Relaxed structures from a DFT study of Be on Al's site next to C on N's site in AlN (P63mc)

They can include metastable forms, forms that only their symmetry keeps from distorting, and reference structures, such as a clean host or a free molecule. Many lattices were held, and may come from another functional. Learned potentials proposed many of the starting structures, and made any amorphous part.

A supercell with the defect (35 Al, 1 Be, 1 C and 35 N atoms), relaxed in HSE06:
72
Lattice="-7.7678 -2.6908 -4.9789 7.7678 2.6908 -4.9789 4.6607 -8.0725 4.9789" pbc="T T T"
N -1.556 -0.897 -8.06
N 1.548 -0.898 -8.053
Al -0.006 -1.793 -7.465
N -1.554 -4.49 -5.566
N 1.541 -4.47 -5.567
N 4.659 -4.479 -5.567
N -3.037 -1.755 -5.554
N -0.072 -1.754 -5.553
N 3.089 -1.793 -5.567
N 4.652 0.894 -5.555
Be -1.555 -0.897 -5.445
Al 1.541 -6.267 -4.975
Al 4.678 -6.272 -4.975
Al -3.084 -3.56 -4.981
Al -0.023 -3.558 -4.98
Al 3.101 -3.585 -4.976
Al 1.516 -0.893 -4.982
Al 4.654 -0.907 -4.974
Al 6.215 1.794 -4.979
N -4.666 -6.283 -3.079
N -1.546 -6.268 -3.079
N 1.554 -6.289 -3.078
N 4.651 -6.279 -3.078
N 7.728 -6.282 -3.085
N -3.129 -3.619 -3.082
N 0.026 -3.618 -3.082
N 3.114 -3.591 -3.075
N 6.215 -3.589 -3.076
N 1.596 -0.899 -3.084
N 4.674 -0.898 -3.077
N 7.762 -0.89 -3.078
C -1.552 -0.897 -2.799
Al -3.097 -7.153 -2.491
Al -0.003 -7.174 -2.485
Al 3.103 -7.179 -2.486
Al 6.192 -7.177 -2.485
Al -4.675 -4.501 -2.487
Al -1.551 -4.475 -2.491
Al 1.569 -4.505 -2.488
Al 4.664 -4.488 -2.485
Al 7.771 -4.489 -2.491
Al -3.209 -1.851 -2.483
Al 0.105 -1.851 -2.484
Al 3.132 -1.796 -2.487
Al 6.219 -1.798 -2.484
Al 9.309 -1.777 -2.488
Al 4.659 0.896 -2.487
N -1.537 -9.864 -0.589
N 3.106 -7.258 -0.574
N -0.002 -7.173 -0.588
N 6.212 -7.175 -0.587
N -1.556 -4.483 -0.589
N 1.563 -4.5 -0.588
N 4.656 -4.501 -0.587
N 7.767 -4.485 -0.59
N 10.877 -4.472 -0.577
N 0.013 -1.799 -0.577
N 3.121 -1.785 -0.587
Al 0.038 -8.965 -0.006
Al -1.551 -6.278 0.003
Al 1.569 -6.312 -0.002
Al 4.644 -6.311 -0.001
Al 7.756 -6.273 0.009
Al 0.005 -3.604 0.004
Al 3.112 -3.588 -0.001
Al 6.209 -3.592 0
Al 1.57 -0.889 0.006
N 7.767 -6.277 1.906
N 1.535 -6.245 1.897
N 4.68 -6.243 1.897
Al 6.212 -7.178 2.49
Al 3.108 -7.057 2.495

A supercell with the defect (35 Al, 1 Be, 1 C and 35 N atoms), relaxed in PBEsol:
72
Lattice="-7.7678 -2.6908 -4.9789 7.7678 2.6908 -4.9789 4.6607 -8.0725 4.9789" pbc="T T T"
N -1.556 -0.897 -8.069
N 1.545 -0.898 -8.052
Al -0.012 -1.791 -7.461
N -1.553 -4.491 -5.566
N 1.541 -4.469 -5.566
N 4.659 -4.479 -5.566
N 3.088 -1.792 -5.566
N 4.651 0.893 -5.558
N -3.034 -1.754 -5.545
N -0.075 -1.752 -5.543
Be -1.555 -0.898 -5.4
Al 1.541 -6.267 -4.976
Al 4.679 -6.273 -4.977
Al -3.084 -3.562 -4.979
Al -0.023 -3.56 -4.978
Al 3.101 -3.585 -4.975
Al 1.518 -0.893 -4.98
Al 4.654 -0.908 -4.976
Al 6.216 1.795 -4.993
N -4.666 -6.283 -3.078
N -1.546 -6.267 -3.078
N 1.555 -6.29 -3.078
N 4.649 -6.28 -3.078
N 7.723 -6.282 -3.086
N -3.131 -3.622 -3.082
N 0.027 -3.621 -3.082
N 3.115 -3.591 -3.074
N 6.215 -3.589 -3.075
N 1.599 -0.898 -3.084
N 4.675 -0.897 -3.077
N 7.762 -0.888 -3.077
C -1.552 -0.897 -2.824
Al -3.097 -7.152 -2.49
Al -0.003 -7.174 -2.485
Al 3.103 -7.185 -2.483
Al 6.191 -7.178 -2.484
Al -4.677 -4.5 -2.487
Al -1.551 -4.473 -2.492
Al 1.57 -4.505 -2.487
Al 4.664 -4.488 -2.486
Al 7.771 -4.49 -2.491
Al -3.201 -1.846 -2.496
Al 0.096 -1.846 -2.497
Al 3.132 -1.796 -2.487
Al 6.22 -1.798 -2.484
Al 9.309 -1.776 -2.488
Al 4.663 0.898 -2.484
N -1.536 -9.863 -0.59
N 3.106 -7.262 -0.564
N -0.002 -7.173 -0.588
N 6.213 -7.175 -0.586
N -1.556 -4.483 -0.589
N 1.564 -4.501 -0.587
N 4.656 -4.502 -0.587
N 7.767 -4.485 -0.589
N 10.877 -4.47 -0.582
N 0.015 -1.8 -0.581
N 3.122 -1.785 -0.586
Al 0.036 -8.964 -0.005
Al -1.551 -6.278 0.003
Al 1.568 -6.311 0
Al 4.645 -6.31 0.001
Al 7.756 -6.272 0.008
Al 0.005 -3.604 0.002
Al 3.112 -3.588 -0.001
Al 6.209 -3.592 0
Al 1.57 -0.888 0.005
N 7.768 -6.277 1.907
N 1.532 -6.243 1.897
N 4.683 -6.24 1.898
Al 6.212 -7.179 2.489
Al 3.108 -7.067 2.482

A supercell with the defect (35 Al, 1 Be, 1 C and 35 N atoms), relaxed in RPBE:
72
Lattice="-7.7678 -2.6908 -4.9789 7.7678 2.6908 -4.9789 4.6607 -8.0725 4.9789" pbc="T T T"
N -1.556 -0.897 -8.068
N 1.545 -0.899 -8.052
Al -0.012 -1.79 -7.459
N -1.554 -4.491 -5.566
N 1.541 -4.469 -5.565
N 4.659 -4.479 -5.565
N 3.088 -1.792 -5.566
N 4.651 0.893 -5.56
N -3.032 -1.753 -5.541
N -0.077 -1.751 -5.54
Be -1.555 -0.898 -5.4
Al 1.542 -6.267 -4.977
Al 4.678 -6.273 -4.977
Al -3.083 -3.561 -4.979
Al -0.023 -3.56 -4.978
Al 3.101 -3.585 -4.975
Al 1.518 -0.893 -4.98
Al 4.654 -0.907 -4.976
Al 6.216 1.795 -4.993
N -4.666 -6.283 -3.078
N -1.546 -6.267 -3.078
N 1.556 -6.29 -3.077
N 4.648 -6.281 -3.077
N 7.724 -6.281 -3.086
N -3.13 -3.621 -3.081
N 0.026 -3.621 -3.082
N 3.114 -3.59 -3.074
N 6.215 -3.589 -3.075
N 1.598 -0.897 -3.084
N 4.674 -0.896 -3.076
N 7.762 -0.888 -3.077
C -1.553 -0.897 -2.833
Al -3.097 -7.153 -2.49
Al -0.003 -7.174 -2.486
Al 3.103 -7.185 -2.481
Al 6.191 -7.178 -2.485
Al -4.677 -4.5 -2.487
Al -1.551 -4.474 -2.491
Al 1.57 -4.504 -2.487
Al 4.664 -4.489 -2.486
Al 7.771 -4.49 -2.491
Al -3.199 -1.845 -2.498
Al 0.094 -1.845 -2.5
Al 3.131 -1.796 -2.487
Al 6.219 -1.797 -2.484
Al 9.31 -1.776 -2.487
Al 4.664 0.898 -2.482
N -1.536 -9.863 -0.589
N 3.106 -7.264 -0.561
N -0.002 -7.173 -0.588
N 6.213 -7.175 -0.586
N -1.556 -4.483 -0.589
N 1.564 -4.501 -0.587
N 4.656 -4.503 -0.587
N 7.768 -4.485 -0.589
N 10.877 -4.471 -0.584
N 0.014 -1.8 -0.582
N 3.122 -1.784 -0.586
Al 0.037 -8.964 -0.005
Al -1.551 -6.278 0.003
Al 1.568 -6.311 0
Al 4.645 -6.31 0.001
Al 7.757 -6.273 0.008
Al 0.005 -3.603 0.002
Al 3.112 -3.588 -0.001
Al 6.209 -3.593 0
Al 1.569 -0.888 0.004
N 7.769 -6.278 1.907
N 1.532 -6.244 1.897
N 4.683 -6.241 1.898
Al 6.212 -7.179 2.489
Al 3.108 -7.069 2.479

A supercell with the defect (35 Al, 1 Be, 1 C and 35 N atoms), relaxed in r2SCAN:
72
Lattice="-7.7678 -2.6908 -4.9789 7.7678 2.6908 -4.9789 4.6607 -8.0725 4.9789" pbc="T T T"
N -1.556 -0.897 -8.063
N 1.547 -0.898 -8.054
Al -0.007 -1.793 -7.465
N -1.553 -4.49 -5.566
N 1.541 -4.47 -5.567
N 4.66 -4.479 -5.567
N -3.04 -1.757 -5.555
N -0.069 -1.755 -5.554
N 3.089 -1.793 -5.567
N 4.65 0.893 -5.554
Be -1.555 -0.897 -5.431
Al 1.539 -6.267 -4.975
Al 4.679 -6.272 -4.975
Al -3.084 -3.56 -4.979
Al -0.023 -3.559 -4.979
Al 3.101 -3.586 -4.976
Al 1.517 -0.894 -4.98
Al 4.654 -0.909 -4.974
Al 6.215 1.794 -4.984
N -4.666 -6.282 -3.079
N -1.547 -6.268 -3.079
N 1.554 -6.288 -3.078
N 4.651 -6.279 -3.079
N 7.727 -6.282 -3.085
N -3.129 -3.618 -3.081
N 0.026 -3.618 -3.082
N 3.114 -3.591 -3.075
N 6.215 -3.588 -3.076
N 1.596 -0.899 -3.083
N 4.673 -0.898 -3.078
N 7.762 -0.89 -3.079
C -1.552 -0.897 -2.802
Al -3.097 -7.153 -2.491
Al -0.003 -7.174 -2.485
Al 3.103 -7.18 -2.487
Al 6.192 -7.177 -2.485
Al -4.675 -4.5 -2.487
Al -1.551 -4.475 -2.491
Al 1.569 -4.504 -2.487
Al 4.664 -4.488 -2.485
Al 7.771 -4.489 -2.491
Al -3.204 -1.848 -2.485
Al 0.099 -1.848 -2.486
Al 3.131 -1.796 -2.487
Al 6.219 -1.797 -2.484
Al 9.31 -1.777 -2.488
Al 4.66 0.896 -2.487
N -1.537 -9.863 -0.59
N 3.106 -7.255 -0.575
N -0.001 -7.173 -0.588
N 6.212 -7.175 -0.587
N -1.556 -4.483 -0.59
N 1.564 -4.5 -0.588
N 4.657 -4.501 -0.588
N 7.767 -4.485 -0.59
N 10.877 -4.47 -0.577
N 0.015 -1.8 -0.576
N 3.121 -1.785 -0.587
Al 0.037 -8.964 -0.004
Al -1.551 -6.278 0.003
Al 1.569 -6.311 0
Al 4.644 -6.31 0
Al 7.755 -6.273 0.009
Al 0.005 -3.605 0.004
Al 3.112 -3.588 -0.001
Al 6.209 -3.592 0
Al 1.571 -0.888 0.006
N 7.767 -6.277 1.905
N 1.535 -6.245 1.897
N 4.679 -6.242 1.898
Al 6.212 -7.178 2.49
Al 3.108 -7.063 2.493
